Relaxed surfaces of Mo3Li2Ti5O20 (Pnc2)

Miller indices refer to the conventional cell with roughly a = 4.9 Å, b = 4.6 Å, c = 27.7 Å. A slab's termination, or an adsorbate's site, needn't be the most stable one. Unless it was free, the lattice is the bulk crystal's, which may come from another functional.

A (001) slab (4 Li, 6 Mo, 40 O and 10 Ti atoms), relaxed in r2SCAN with the first 40 atoms held:
60
Lattice="4.6004 0 0 0 4.8927 0 0 0 41.6059" pbc="T T F"
O 3.453 1.605 11.647
O 1.147 3.287 11.647
O 1.214 0.705 13.107
O 3.386 4.187 13.107
Li 2.3 2.446 13.702
Mo 0 0 14.242
O 3.68 1.517 14.707
O 0.92 3.376 14.707
O 1.101 0.85 15.946
O 3.499 4.043 15.946
Ti 0 2.446 16.287
Ti 2.3 0 17.091
O 3.356 1.611 17.423
O 1.245 3.282 17.423
O 1.245 0.836 18.709
O 3.356 4.057 18.709
Ti 2.3 2.446 19.019
Ti 0 0 19.832
O 3.506 1.603 20.184
O 1.095 3.289 20.184
O 0.925 0.928 21.422
O 3.676 3.965 21.422
Mo 0 2.446 21.854
Li 2.3 0 22.507
O 3.387 1.735 23.013
O 1.213 3.157 23.013
O 1.189 0.9 24.479
O 3.411 3.992 24.479
Mo 2.3 2.446 24.637
Ti 0 0 25.604
O 3.448 1.605 25.719
O 1.153 3.287 25.719
O 1.086 0.705 27.179
O 3.514 4.187 27.179
Li 0 2.446 27.774
Mo 2.3 0 28.314
O 3.221 1.517 28.779
O 1.38 3.376 28.779
O 1.199 0.85 30.018
O 3.401 4.043 30.018
O 1.482 1.273 7.087
O 3.119 3.62 7.087
Li 0 0 7.986
Mo 2.3 2.446 8.039
O 3.626 1.561 8.951
O 0.974 3.332 8.951
O 1.188 0.968 10.37
O 3.412 3.925 10.37
Mo 0 2.446 10.565
Ti 2.3 0 11.541
Ti 2.3 2.446 30.401
Ti 0 0 31.137
O 3.527 1.584 31.519
O 1.073 3.309 31.519
O 1.062 0.901 32.753
O 3.538 3.992 32.753
Ti 0 2.446 33.265
Ti 2.3 0 33.702
O 3.432 1.408 34.279
O 1.168 3.485 34.279

A (010) slab (12 Li, 18 Mo, 120 O and 30 Ti atoms), relaxed in r2SCAN with the first 80 atoms held:
180
Lattice="4.8927 0 0 0 28.1441 0 0 0 28.6295" pbc="T T F"
O 1.517 13.536 11.785
O 3.965 20.251 11.789
O 1.611 2.18 11.92
O 4.057 3.466 11.92
O 1.735 7.77 11.952
O 3.992 9.236 11.976
O 1.605 10.476 12.012
O 4.043 14.775 11.966
O 1.603 19.013 11.959
O 1.605 24.548 12.017
O 4.187 26.008 11.95
O 4.043 0.703 12.063
O 1.603 4.941 12.07
O 4.187 11.936 12.079
O 1.611 16.252 12.109
O 4.057 17.538 12.109
O 1.735 21.843 12.077
O 3.992 23.308 12.053
O 3.965 6.179 12.24
O 1.517 27.608 12.244
Ti 2.446 1.044 13.165
Ti 0 4.589 13.165
Mo 2.446 6.611 13.165
Ti 0 10.361 13.165
Li 2.446 12.531 13.165
Ti 0 15.92 13.165
Ti 2.446 17.848 13.165
Li 0 21.336 13.165
Mo 2.446 23.466 13.165
Mo 0 27.143 13.165
O 0.928 6.179 14.089
O 3.376 27.608 14.085
O 3.282 16.252 14.22
O 0.836 17.538 14.22
O 0.85 0.703 14.266
O 3.289 4.941 14.26
O 3.287 10.476 14.317
O 0.705 11.936 14.251
O 3.157 21.843 14.252
O 0.9 23.308 14.276
O 3.287 24.548 14.312
O 3.282 2.18 14.409
O 0.836 3.466 14.409
O 3.157 7.77 14.378
O 0.9 9.236 14.354
O 0.85 14.775 14.364
O 3.289 19.013 14.37
O 0.705 26.008 14.379
O 3.376 13.536 14.544
O 0.928 20.251 14.54
Ti 0 1.848 15.465
Ti 2.446 3.776 15.465
Li 0 7.264 15.465
Mo 2.446 9.394 15.465
Mo 0 13.071 15.465
Ti 2.446 15.116 15.465
Ti 0 18.661 15.465
Mo 2.446 20.683 15.465
Ti 0 24.433 15.465
Li 2.446 26.603 15.465
O 1.517 13.536 16.385
O 3.965 20.251 16.39
O 1.611 2.18 16.52
O 4.057 3.466 16.52
O 1.735 7.77 16.552
O 3.992 9.236 16.576
O 1.605 10.476 16.612
O 4.043 14.775 16.566
O 1.603 19.013 16.56
O 1.605 24.548 16.618
O 4.187 26.008 16.551
O 4.043 0.703 16.664
O 1.603 4.941 16.67
O 4.187 11.936 16.679
O 1.611 16.252 16.71
O 4.057 17.538 16.71
O 1.735 21.843 16.678
O 3.992 23.308 16.654
O 3.965 6.179 16.84
O 1.517 27.608 16.845
O 4.885 10.634 7.25
O 2.532 23.312 7.282
O 4.337 25.887 7.286
O 1.89 7.961 7.359
O 3.947 0.506 7.525
O 1.607 16.376 7.526
O 4.076 17.352 7.518
O 1.506 5.195 7.556
O 4.05 6.264 7.646
O 1.591 27.59 7.592
Mo 2.424 6.64 8.249
Mo 4.864 27.2 8.196
Ti 2.674 17.497 8.55
Ti 0.223 16.178 8.614
Ti 4.765 10.313 8.835
Ti 2.606 0.657 8.855
Ti 0.172 5.039 8.884
Li 2.357 12.295 8.913
Li 4.795 21.418 8.999
Mo 2.365 23.326 8.953
O 0.641 23.183 9.443
O 3.063 10.657 9.607
O 0.621 11.975 9.621
O 3.055 21.73 9.57
O 3.414 27.45 9.636
O 0.866 0.72 9.671
O 3.315 4.933 9.68
O 0.989 6.364 9.687
O 0.873 14.751 9.712
O 3.328 16.202 9.655
O 0.88 17.553 9.664
O 3.297 19.013 9.723
O 3.249 24.643 9.73
O 0.726 25.91 9.74
O 3.301 2.163 9.79
O 0.854 3.493 9.794
O 3.217 7.93 9.783
O 0.907 9.081 9.829
O 3.362 13.555 9.913
O 0.916 20.199 9.899
Ti 0.027 1.873 10.814
Ti 2.471 3.786 10.806
Mo 2.458 9.314 10.779
Ti 4.768 18.65 10.802
Ti 0.031 24.7 10.816
Li 4.858 7.46 10.947
Mo 4.846 13.079 10.888
Ti 2.385 15.037 10.913
Li 2.374 26.491 10.883
Mo 2.333 20.528 11.036
Mo 2.333 6.456 17.594
Ti 2.385 0.964 17.716
Li 2.374 12.419 17.747
Li 4.858 21.532 17.682
Mo 4.846 27.151 17.742
Ti 4.768 4.578 17.827
Ti 0.031 10.628 17.814
Ti 0.027 15.945 17.816
Ti 2.471 17.858 17.823
Mo 2.458 23.386 17.851
O 0.916 6.127 18.73
O 3.362 27.627 18.716
O 3.301 16.236 18.839
O 0.854 17.565 18.835
O 3.217 22.002 18.847
O 0.907 23.153 18.8
O 0.873 0.679 18.917
O 3.297 4.941 18.907
O 3.249 10.571 18.9
O 0.726 11.838 18.889
O 3.315 19.005 18.95
O 0.989 20.436 18.942
O 3.328 2.13 18.974
O 0.88 3.481 18.966
O 3.414 13.378 18.994
O 0.866 14.792 18.959
O 3.063 24.729 19.023
O 0.621 26.047 19.009
O 3.055 7.658 19.059
O 0.641 9.111 19.186
Li 4.795 7.346 19.631
Mo 2.365 9.254 19.676
Ti 0.172 19.111 19.746
Li 2.357 26.367 19.717
Ti 2.606 14.729 19.775
Ti 4.765 24.385 19.794
Ti 0.223 2.106 20.015
Ti 2.674 3.425 20.08
Mo 4.864 13.128 20.434
Mo 2.424 20.712 20.381
O 1.591 13.518 21.037
O 4.05 20.336 20.983
O 1.607 2.304 21.104
O 4.076 3.28 21.111
O 3.947 14.578 21.104
O 1.506 19.267 21.073
O 2.532 9.24 21.348
O 4.337 11.815 21.344
O 1.89 22.033 21.271
O 4.885 24.706 21.38

A (001) slab (4 Li, 6 Mo, 40 O and 10 Ti atoms), relaxed in r2SCAN with the first 40 atoms held:
60
Lattice="4.6004 0 0 0 4.8927 0 0 0 41.6052" pbc="T T F"
O 3.395 1.603 11.588
O 1.205 3.289 11.588
O 1.375 0.928 12.826
O 3.225 3.965 12.826
Mo 2.3 2.446 13.258
Li 0 0 13.912
O 3.513 1.735 14.418
O 1.087 3.157 14.418
O 1.111 0.9 15.883
O 3.489 3.992 15.883
Mo 0 2.446 16.041
Ti 2.3 0 17.008
O 3.453 1.605 17.123
O 1.147 3.287 17.123
O 1.214 0.705 18.583
O 3.386 4.187 18.583
Li 2.3 2.446 19.178
Mo 0 0 19.718
O 3.68 1.517 20.183
O 0.92 3.376 20.183
O 1.101 0.85 21.422
O 3.499 4.043 21.422
Ti 0 2.446 21.763
Ti 2.3 0 22.567
O 3.356 1.611 22.9
O 1.245 3.282 22.9
O 1.245 0.836 24.186
O 3.356 4.057 24.186
Ti 2.3 2.446 24.496
Ti 0 0 25.309
O 3.506 1.603 25.66
O 1.095 3.289 25.66
O 0.925 0.928 26.898
O 3.676 3.965 26.898
Mo 0 2.446 27.33
Li 2.3 0 27.984
O 3.387 1.735 28.49
O 1.213 3.157 28.49
O 1.189 0.9 29.955
O 3.411 3.992 29.955
O 1.168 1.039 7.331
O 3.432 3.854 7.331
Ti 2.3 2.446 7.906
Ti 0 0 8.346
O 3.538 1.546 8.856
O 1.062 3.347 8.856
O 1.072 0.862 10.09
O 3.529 4.031 10.09
Ti 0 2.446 10.466
Ti 2.3 0 11.215
Mo 2.3 2.446 30.125
Ti 0 0 31.098
O 3.402 1.566 31.219
O 1.198 3.327 31.219
O 1.003 0.85 32.647
O 3.597 4.043 32.647
Mo 2.3 0 33.61
Li 0 2.446 33.723
O 3.127 1.188 34.549
O 1.474 3.704 34.549

A (102) slab (12 Li, 18 Mo, 120 O and 30 Ti atoms), relaxed in r2SCAN with the first 70 atoms held:
180
Lattice="4.6004 0 0 0 29.7968 0 0 0 28.3089" pbc="T T F"
Li 2.3 0.652 11.593
Li 0 15.551 11.593
O 1.147 2.87 11.713
O 1.056 10.292 11.716
O 1.153 17.768 11.713
O 1.245 25.19 11.716
O 3.489 4.273 11.971
O 3.545 11.761 12.026
O 3.411 19.171 11.971
O 3.356 26.66 12.026
Li 0 6.43 12.174
Li 2.3 21.329 12.174
Ti 2.3 13.109 12.442
Ti 0 28.008 12.442
O 1.375 7.76 12.694
O 0.925 22.658 12.694
O 0.92 0.008 12.801
O 1.38 14.907 12.801
O 3.395 9.151 12.926
O 3.506 24.05 12.926
O 3.386 1.786 13.042
O 3.514 16.684 13.042
Ti 2.3 3.505 13.191
Ti 0 18.404 13.191
Ti 0 10.528 13.34
Ti 2.3 25.426 13.34
O 1.056 12.31 13.604
O 1.245 27.208 13.604
O 1.111 4.864 13.672
O 1.189 19.762 13.672
O 3.401 13.956 13.838
O 3.499 28.854 13.838
O 3.513 6.522 13.979
O 3.387 21.42 13.979
Mo 0 0.945 14.081
Mo 2.3 15.844 14.081
Mo 2.3 7.851 14.27
Mo 0 22.749 14.27
O 1.214 2.249 14.375
O 1.086 17.148 14.375
O 1.205 9.705 14.518
O 1.095 24.603 14.518
O 3.453 3.924 14.745
O 3.448 18.822 14.745
O 3.545 11.35 14.759
O 3.356 26.248 14.759
Ti 0 13.153 15.017
Ti 2.3 28.052 15.017
Mo 0 5.222 15.184
Mo 2.3 20.12 15.184
O 1.087 6.989 15.323
O 1.213 21.887 15.323
O 1.199 14.514 15.444
O 1.101 29.412 15.444
O 3.225 8.757 15.563
O 3.676 23.656 15.563
O 3.68 1.005 15.666
O 3.221 15.903 15.666
Ti 2.3 10.564 15.917
Ti 0 25.462 15.917
Li 2.3 2.259 16.215
Li 0 17.157 16.215
O 1.147 4.477 16.334
O 1.056 11.899 16.338
O 1.153 19.375 16.334
O 1.245 26.797 16.338
O 3.489 5.879 16.593
O 3.545 13.368 16.648
O 3.411 20.778 16.593
O 3.356 28.266 16.648
O 3.117 2.87 7.324
O 3.784 17.768 7.324
O 3.532 10.217 7.414
O 3.369 25.116 7.414
Li 4.44 4.234 7.62
Li 2.461 19.133 7.62
O 1.191 5.889 7.898
O 1.109 20.787 7.898
O 1.744 13.115 7.97
O 0.556 28.014 7.97
O 3.379 7.553 8.23
O 3.522 22.451 8.23
O 3.363 0.273 8.323
Ti 2.496 11.432 8.288
O 3.538 15.171 8.323
Ti 4.405 26.331 8.288
Ti 2.442 2.061 8.622
Ti 4.458 16.96 8.622
Ti 4.345 9.084 8.695
Ti 2.556 23.982 8.695
O 0.926 3.252 8.989
O 1.02 10.618 8.996
O 1.374 18.151 8.989
O 1.281 25.517 8.996
Mo 2.262 6.382 9.142
Mo 0.038 21.281 9.142
O 3.375 5.004 9.262
Mo 2.436 14.269 9.333
O 3.526 19.903 9.262
Mo 4.465 29.167 9.333
O 3.588 12.393 9.362
O 3.313 27.292 9.362
O 1.167 0.532 9.565
O 1.133 15.43 9.565
O 1.171 8.092 9.712
O 1.129 22.99 9.712
O 3.412 9.809 10.041
O 3.489 24.707 10.041
O 3.4 2.468 10.12
O 3.5 17.367 10.12
Mo 0.131 3.794 10.555
O 0.997 5.413 10.577
Ti 0.158 11.494 10.566
Mo 2.169 18.692 10.555
O 1.304 20.311 10.577
Ti 2.142 26.392 10.566
O 1.264 12.889 10.82
O 1.037 27.788 10.82
O 3.194 7.164 10.936
O 3.707 22.062 10.936
O 3.214 14.347 11.011
O 3.686 29.245 11.011
Ti 2.306 8.644 11.225
Ti 4.595 23.542 11.225
Li 0.043 8.05 16.687
Li 2.258 22.948 16.687
Ti 0.033 0.094 17.023
Ti 2.267 14.993 17.023
O 0.963 1.531 17.479
O 1.377 9.287 17.451
O 1.337 16.429 17.479
O 0.924 24.185 17.451
O 3.301 10.772 17.604
O 3.6 25.67 17.604
O 3.393 3.313 17.721
Ti 2.46 4.805 17.746
O 3.507 18.212 17.721
Ti 4.441 19.703 17.746
Ti 4.437 12.159 17.772
Ti 2.463 27.058 17.772
O 1.046 6.443 18.234
O 1.254 21.342 18.234
O 1.256 13.777 18.35
O 1.044 28.675 18.35
O 3.483 0.719 18.656
O 3.417 15.617 18.656
O 1.116 3.827 19.039
O 3.466 8.235 18.983
O 0.949 11.246 19.036
O 1.184 18.725 19.039
O 3.435 23.133 18.983
O 1.351 26.144 19.036
Mo 2.111 9.506 19.101
Mo 0.19 24.404 19.101
Mo 4.589 2.413 19.176
Mo 2.312 17.312 19.176
O 3.24 5.577 19.396
O 3.626 13.103 19.362
O 3.66 20.475 19.396
O 3.275 28.002 19.362
Mo 0.022 6.76 19.59
Ti 0.249 14.67 19.564
Mo 2.278 21.658 19.59
Ti 2.052 29.568 19.564
Ti 2.057 12.401 19.97
Ti 0.243 27.3 19.97
O 1.104 1.304 20.138
O 1.046 8.546 20.117
O 1.196 16.202 20.138
O 1.254 23.444 20.117
O 3.53 2.944 20.427
O 2.815 10.675 20.383
O 3.371 17.842 20.427
O 4.086 25.574 20.383
Li 2.167 4.442 20.616
Li 0.133 19.34 20.616
O 1.093 13.574 20.911
O 1.207 28.473 20.911
O 0.744 6.089 20.999
O 1.556 20.988 20.999

A (015) slab (12 Li, 18 Mo, 120 O and 30 Ti atoms), relaxed in r2SCAN with the first 76 atoms held:
180
Lattice="4.8927 0 0 0 36.3482 0 0 0 26.4107" pbc="T T F"
O 4.187 4.937 10.912
O 0.85 8.581 10.939
O 4.057 12.206 10.872
O 0.705 23.111 10.912
O 4.043 26.755 10.939
O 0.836 30.38 10.872
O 0.9 1.375 11.004
O 3.992 19.549 11.004
O 3.287 2.312 11.817
O 1.605 20.486 11.817
O 1.603 13.252 11.921
O 3.157 16.894 11.937
O 3.289 31.427 11.921
O 1.735 35.068 11.937
O 3.282 9.634 11.986
O 1.611 27.808 11.986
O 1.517 5.99 12.152
O 3.376 24.164 12.152
Ti 0 12.287 12.546
Li 0 15.814 12.458
Ti 0 30.462 12.546
Li 0 33.988 12.458
Ti 0 1.494 12.637
Mo 0 5.048 12.571
Ti 0 8.709 12.592
Ti 0 19.668 12.637
Mo 0 23.222 12.571
Ti 0 26.883 12.592
O 0.705 3.4 12.792
O 4.043 7.063 12.796
O 0.836 10.63 12.799
O 3.965 14.104 12.836
O 0.9 18.044 12.845
O 4.187 21.574 12.792
O 0.85 25.238 12.796
O 4.057 28.804 12.799
O 0.928 32.278 12.836
O 3.992 36.218 12.845
O 1.605 0.853 13.602
O 3.376 4.825 13.577
O 1.611 8.298 13.62
O 3.289 11.867 13.616
O 1.735 15.518 13.62
O 3.287 19.027 13.602
O 1.517 22.999 13.577
O 3.282 26.473 13.62
O 1.603 30.041 13.616
O 3.157 33.692 13.62
Ti 2.446 10.202 13.813
Mo 2.446 13.852 13.825
Mo 2.446 17.463 13.806
Ti 2.446 28.376 13.813
Mo 2.446 32.027 13.825
Mo 2.446 35.637 13.806
Ti 2.446 6.631 13.865
Ti 2.446 24.805 13.865
Li 2.446 3.174 14.01
Li 2.446 21.348 14.01
O 0.928 12.933 14.268
O 3.965 31.107 14.268
O 4.057 9.294 14.434
O 0.836 27.468 14.434
O 4.187 2.026 14.474
O 0.85 5.67 14.501
O 0.705 20.2 14.474
O 4.043 23.844 14.501
O 3.992 16.637 14.566
O 0.9 34.812 14.566
O 1.605 17.575 15.379
O 3.287 35.749 15.379
O 3.282 6.723 15.548
O 1.603 10.341 15.483
O 3.157 13.983 15.499
O 1.611 24.897 15.548
O 3.289 28.515 15.483
O 1.735 32.157 15.499
O 4.234 7.892 7.201
O 0.659 26.066 7.201
O 3.47 4.962 8.149
O 1.423 23.137 8.149
O 1.481 8.987 8.494
O 3.414 12.606 8.516
O 3.411 27.161 8.494
O 1.479 30.78 8.516
O 1.646 16.216 8.583
O 3.247 34.39 8.583
Mo 4.882 8.036 8.732
Mo 0.011 26.21 8.732
Ti 4.763 4.654 9.089
O 0.745 6.336 9.087
O 0.881 13.559 9.105
Ti 0.13 22.828 9.089
O 4.148 24.51 9.087
O 4.011 31.733 9.105
O 3.971 2.476 9.172
O 4.045 9.984 9.151
Ti 4.762 11.643 9.248
O 4.163 17.055 9.229
O 0.921 20.65 9.172
O 0.848 28.158 9.151
Ti 0.131 29.817 9.248
O 0.73 35.229 9.229
Li 4.764 0.608 9.437
Ti 0.236 15.275 9.402
Li 0.129 18.783 9.437
Ti 4.657 33.45 9.402
O 1.579 3.551 9.668
O 3.314 21.725 9.668
O 2.892 0.291 9.878
O 3.338 7.749 9.916
O 2.001 18.465 9.878
O 1.555 25.923 9.916
O 1.636 11.238 9.978
Ti 2.415 12.978 10.04
O 3.257 29.412 9.978
Ti 2.478 31.152 10.04
O 3.374 14.839 10.064
Mo 2.618 16.686 10.116
O 1.519 33.013 10.064
Mo 2.275 34.86 10.116
Mo 2.555 2.194 10.224
Mo 2.337 20.368 10.224
Li 2.343 6.168 10.29
Ti 2.443 9.334 10.257
Li 2.549 24.342 10.29
Ti 2.45 27.508 10.257
O 1.013 15.782 10.914
O 3.88 33.956 10.914
O 1.443 3.118 15.523
O 3.45 21.292 15.523
Li 0.491 12.152 15.852
Li 4.402 30.326 15.852
Ti 0.033 9.439 16.111
Ti 4.86 27.613 16.111
Mo 4.745 2.167 16.242
Ti 4.699 16.744 16.191
Mo 0.147 20.341 16.242
Ti 0.194 34.918 16.191
Ti 0.04 5.851 16.28
Ti 4.852 24.025 16.28
O 3.992 4.054 16.371
O 0.901 22.228 16.371
O 0.517 0.403 16.499
O 0.8 7.663 16.453
O 4.04 11.095 16.505
O 4.375 18.577 16.499
O 4.093 25.837 16.453
O 0.853 29.269 16.505
Li 2.331 0.089 17.068
Ti 2.209 3.586 17.061
O 0.796 15.281 17.077
O 3.243 16.219 17.061
Li 2.562 18.263 17.068
Ti 2.684 21.761 17.061
O 4.097 33.455 17.077
O 1.65 34.394 17.061
O 3.219 1.824 17.172
Ti 2.601 7.165 17.199
O 1.818 12.599 17.223
O 1.673 19.999 17.172
Ti 2.292 25.339 17.199
O 3.075 30.774 17.223
O 1.566 5.341 17.287
O 3.312 8.898 17.32
Mo 2.336 14.385 17.277
O 3.326 23.515 17.287
O 1.581 27.072 17.32
Mo 2.557 32.559 17.277
Mo 2.561 10.743 17.683
Mo 2.332 28.917 17.683
O 0.836 2.647 17.842
O 4.057 20.821 17.842
O 3.938 6.264 17.902
O 0.99 9.959 17.927
O 0.955 24.438 17.902
O 3.903 28.133 17.927
O 2.968 14.353 18.826
O 1.925 32.527 18.826
O 3.135 11.09 19.214
O 1.758 29.264 19.214
